Relaxed surfaces of InCoSc3Ru3 (R-3m)

Miller indices refer to the conventional cell with roughly a = 9.0 Å, c = 5.5 Å. A slab's termination, or an adsorbate's site, needn't be the most stable one. Unless it was free, the lattice is the bulk crystal's, which may come from another functional.

A (10-11) slab (12 Co, 12 In, 36 Ru and 36 Sc atoms), relaxed in r2SCAN with the first 32 atoms held:
96
Lattice="9.0965 0 0 0 12.7415 0 0 0 26.0501" pbc="T T F"
Sc 0 0.124 11.91
In 4.548 0.124 11.91
Ru 2.274 1.717 11.909
Ru 6.823 1.717 11.909
In 0 3.309 11.91
Sc 4.548 3.309 11.91
Ru 2.274 4.901 11.911
Ru 6.823 4.901 11.911
Sc 0 6.494 11.91
In 4.548 6.494 11.91
Ru 2.274 8.088 11.909
Ru 6.823 8.088 11.909
In 0 9.68 11.91
Sc 4.548 9.68 11.91
Ru 2.274 11.272 11.911
Ru 6.823 11.272 11.911
Sc 2.274 0.185 14.14
Sc 6.822 0.185 14.14
Co 0 1.779 14.138
Ru 4.548 1.778 14.141
Sc 2.274 3.371 14.14
Sc 6.822 3.371 14.14
Ru 0 4.964 14.138
Co 4.548 4.962 14.141
Sc 2.274 6.556 14.14
Sc 6.822 6.556 14.14
Co 0 8.15 14.138
Ru 4.548 8.148 14.141
Sc 2.274 9.741 14.14
Sc 6.822 9.741 14.14
Ru 0 11.334 14.138
Co 4.548 11.333 14.141
In 0 0.006 7.353
Sc 0 3.135 7.441
In 4.548 3.192 7.352
Sc 4.548 6.322 7.436
In 0 6.377 7.353
Sc 0 9.505 7.441
In 4.548 9.563 7.352
Sc 4.548 12.692 7.436
Ru 2.29 1.603 7.545
Ru 6.807 1.603 7.545
Ru 2.257 4.786 7.548
Ru 6.84 4.786 7.548
Ru 2.29 7.973 7.545
Ru 6.807 7.973 7.545
Ru 2.257 11.157 7.548
Ru 6.84 11.157 7.548
Co 4.548 1.639 9.626
Co 0 4.824 9.63
Co 4.548 8.01 9.626
Co 0 11.195 9.63
Sc 2.267 0.065 9.658
Sc 6.83 0.065 9.658
Ru 0 1.675 9.673
Sc 2.282 3.252 9.657
Sc 6.814 3.252 9.657
Ru 4.548 4.861 9.671
Sc 2.267 6.435 9.658
Sc 6.83 6.435 9.658
Ru 0 8.046 9.673
Sc 2.282 9.622 9.657
Sc 6.814 9.622 9.657
Ru 4.548 11.231 9.671
Sc 4.548 0.234 16.327
Sc 0 3.419 16.321
Sc 4.548 6.605 16.327
Sc 0 9.79 16.321
In 0 0.25 16.356
Ru 2.27 1.848 16.445
Ru 6.826 1.848 16.445
In 4.548 3.432 16.356
Ru 2.279 5.031 16.447
Ru 6.818 5.031 16.447
In 0 6.62 16.356
Ru 2.27 8.219 16.445
Ru 6.826 8.219 16.445
In 4.548 9.803 16.356
Ru 2.279 11.402 16.447
Ru 6.818 11.402 16.447
Co 4.548 1.548 18.506
Co 0 4.719 18.506
Co 4.548 7.918 18.506
Co 0 11.09 18.506
Sc 2.036 0.316 18.567
Sc 7.06 0.316 18.567
Ru 0 2.214 18.58
Sc 2.517 3.497 18.572
Sc 6.579 3.497 18.572
Ru 4.548 5.39 18.584
Sc 2.036 6.687 18.567
Sc 7.06 6.687 18.567
Ru 0 8.584 18.58
Sc 2.517 9.868 18.572
Sc 6.579 9.868 18.572
Ru 4.548 11.761 18.584

A (11-20) slab (12 Co, 12 In, 36 Ru and 36 Sc atoms), relaxed in r2SCAN with the first 32 atoms held:
96
Lattice="8.9218 0 0 0.3528 12.7366 0 0 0 26.271" pbc="T T F"
Sc 0 0 11.998
In 4.461 0 11.998
Co 2.273 1.593 11.998
Ru 6.737 1.592 11.998
In 0.088 3.184 11.998
Sc 4.549 3.184 11.998
Ru 2.362 4.777 11.998
Co 6.825 4.775 11.998
Sc 0.176 6.368 11.998
In 4.637 6.368 11.998
Co 2.45 7.961 11.998
Ru 6.913 7.96 11.998
In 0.265 9.552 11.998
Sc 4.726 9.552 11.998
Ru 2.538 11.145 11.998
Co 7.001 11.144 11.998
Sc 2.23 0 14.272
Sc 6.691 0 14.272
Ru 0.043 1.593 14.272
Ru 4.504 1.593 14.273
Sc 2.319 3.184 14.272
Sc 6.78 3.184 14.272
Ru 0.133 4.775 14.272
Ru 4.594 4.775 14.273
Sc 2.407 6.368 14.272
Sc 6.868 6.368 14.272
Ru 0.22 7.961 14.272
Ru 4.681 7.961 14.273
Sc 2.495 9.552 14.272
Sc 6.956 9.552 14.272
Ru 0.31 11.144 14.272
Ru 4.77 11.144 14.273
In 0 0 7.39
In 4.549 3.184 7.384
In 0.176 6.368 7.39
In 4.726 9.552 7.384
Sc 4.461 0 7.526
Ru 2.274 1.591 7.515
Sc 0.088 3.184 7.522
Ru 6.824 4.778 7.515
Sc 4.637 6.368 7.526
Ru 2.451 7.959 7.515
Sc 0.265 9.552 7.522
Ru 7 11.146 7.515
Co 6.734 1.584 7.554
Co 2.364 4.784 7.554
Co 6.91 7.953 7.554
Co 2.541 11.152 7.554
Sc 2.209 0.013 9.723
Ru 4.507 1.576 9.707
Ru 8.962 1.61 9.708
Sc 2.343 3.175 9.718
Sc 6.755 3.193 9.718
Ru 0.136 4.759 9.708
Ru 4.592 4.792 9.707
Sc 2.386 6.381 9.723
Sc 6.889 6.355 9.723
Ru 4.683 7.944 9.707
Ru 9.139 7.978 9.708
Sc 2.52 9.544 9.718
Sc 6.932 9.561 9.718
Ru 0.312 11.127 9.708
Ru 4.768 11.161 9.707
Sc 7.066 12.724 9.723
In 0 0 16.54
Sc 4.461 0 16.489
Sc 0.088 3.184 16.489
In 4.549 3.184 16.54
In 0.176 6.368 16.54
Sc 4.637 6.368 16.489
Sc 0.265 9.552 16.489
In 4.726 9.552 16.54
Ru 2.274 1.592 16.617
Co 6.737 1.589 16.629
Co 2.362 4.779 16.629
Ru 6.824 4.777 16.617
Ru 2.451 7.96 16.617
Co 6.913 7.957 16.629
Co 2.538 11.148 16.629
Ru 7 11.145 16.617
Ru 4.54 1.302 18.716
Ru 8.926 1.885 18.715
Ru 0.172 4.483 18.715
Ru 4.558 5.066 18.716
Ru 4.717 7.67 18.716
Ru 9.103 8.254 18.715
Ru 0.348 10.851 18.715
Ru 4.734 11.435 18.716
Sc 1.967 0.012 18.875
Sc 2.584 3.176 18.875
Sc 6.514 3.192 18.875
Sc 2.144 6.38 18.875
Sc 7.131 6.356 18.875
Sc 2.761 9.545 18.875
Sc 6.69 9.56 18.875
Sc 7.307 12.725 18.875

A (02-21) slab (8 Co, 8 In, 24 Ru and 24 Sc atoms), relaxed in r2SCAN with the first 32 atoms held:
64
Lattice="8.9218 0 0 0 9.0965 0 0 0 26.0449" pbc="T T F"
Co 2.364 0 10.634
Ru 6.823 0 10.635
Ru 0.133 2.274 10.634
Ru 4.594 2.274 10.634
Ru 2.362 4.548 10.635
Co 6.825 4.548 10.634
Ru 0.133 6.822 10.634
Ru 4.594 6.823 10.634
In 0.176 0 12.227
Sc 4.637 0 12.227
Sc 2.407 2.274 12.227
Sc 6.868 2.274 12.227
Sc 0.176 4.548 12.227
In 4.637 4.548 12.227
Sc 2.407 6.822 12.227
Sc 6.868 6.822 12.227
Ru 2.452 0 13.818
Co 6.911 0 13.82
Ru 0.22 2.274 13.819
Ru 4.681 2.274 13.819
Co 2.45 4.548 13.82
Ru 6.913 4.548 13.818
Ru 0.22 6.822 13.819
Ru 4.681 6.823 13.819
Sc 0.265 0 15.411
In 4.726 0 15.411
Sc 2.495 2.274 15.411
Sc 6.956 2.274 15.411
In 0.265 4.548 15.411
Sc 4.726 4.548 15.411
Sc 2.495 6.822 15.411
Sc 6.956 6.822 15.411
Ru 1.915 0 7.423
Ru 6.376 4.548 7.423
Co 7.346 0 7.464
Ru 0.193 1.8 7.504
Ru 4.654 2.749 7.504
Co 2.885 4.548 7.464
Ru 4.654 6.348 7.504
Ru 0.193 7.297 7.504
In 4.578 0 8.764
In 0.118 4.548 8.764
Sc 2.353 2.29 9.025
Sc 6.814 2.259 9.025
Sc 2.353 6.807 9.025
Sc 6.814 6.838 9.025
Sc 0.106 0 9.379
Sc 4.567 4.548 9.379
Co 2.533 0 17.067
Ru 6.994 0 17.107
Ru 0.291 2.283 17.107
Ru 4.752 2.265 17.107
Ru 2.533 4.548 17.107
Co 6.994 4.548 17.067
Ru 0.291 6.814 17.107
Ru 4.752 6.831 17.107
Sc 4.776 0 18.38
Sc 0.315 4.548 18.38
Sc 7.034 2.235 18.543
Sc 2.573 2.313 18.543
Sc 2.573 6.784 18.543
Sc 7.034 6.861 18.543
In 0.398 0 18.629
In 4.859 4.548 18.629

A (40-41) slab (8 Co, 8 In, 24 Ru and 24 Sc atoms, net moment 2.2 μB), relaxed in r2SCAN with the first 28 atoms held:
64
Lattice="8.9218 0 0 -4.2845 7.8257 0 0 0 29.7056" pbc="T T F"
Sc -0.088 2.696 12.077
In 4.373 2.696 12.077
Sc -2.23 6.609 12.077
Sc 2.23 6.609 12.077
Ru 2.099 1.4 13.002
Co 6.558 1.401 13.001
Ru -0.043 5.313 13.003
Ru 4.418 5.312 13.002
Sc 4.284 0.105 13.927
In 8.745 0.105 13.927
Sc 2.142 4.017 13.927
Sc 6.603 4.017 13.927
Ru -0.133 2.723 14.852
Ru 4.328 2.722 14.852
Co -2.273 6.634 14.853
Ru 2.185 6.635 14.852
Sc 2.054 1.426 15.778
Sc 6.515 1.426 15.778
In -0.088 5.339 15.778
Sc 4.373 5.339 15.778
Ru 4.241 0.13 16.703
Ru 8.702 0.13 16.704
Co 2.097 4.044 16.703
Ru 6.56 4.043 16.703
Sc -0.176 2.748 17.629
In 4.284 2.748 17.629
Sc -2.319 6.661 17.629
Sc 2.142 6.661 17.629
Ru 2.479 1.561 7.87
Ru 4.459 4.901 7.87
In 8.868 0.032 8.315
Sc 1.908 4.156 8.263
Sc -2.068 4.008 8.4
Sc 0.128 7.714 8.4
Ru 4.208 2.793 9.088
Ru -0.021 2.639 9.299
Co -2.233 6.61 9.288
Ru 2.312 6.577 9.299
Sc 6.6 1.376 10.169
In -0.023 5.3 10.232
Sc 2.135 1.371 10.321
Sc 4.46 5.295 10.321
Ru 4.361 0.078 11.091
Co 2.164 4.005 11.091
Ru 6.663 3.963 11.091
Ru 8.775 0.087 11.17
Ru -0.143 5.371 18.54
Ru 2.027 1.451 18.625
Ru 4.338 5.351 18.625
Co 6.469 1.454 18.742
In 8.689 0.138 19.353
Sc 2.006 4.098 19.355
Sc 4.226 0.138 19.468
Sc 6.546 4.053 19.468
Co -2.324 6.664 20.284
Ru 4.065 2.878 20.488
Ru -0.223 2.669 20.615
Ru 2.189 6.74 20.615
Sc 1.872 1.377 21.316
In -0.276 5.451 21.344
Sc 4.328 5.522 21.316
Ru 7.861 0.628 21.814
Sc 5.771 1.867 21.755
Co 1.974 4.117 21.838
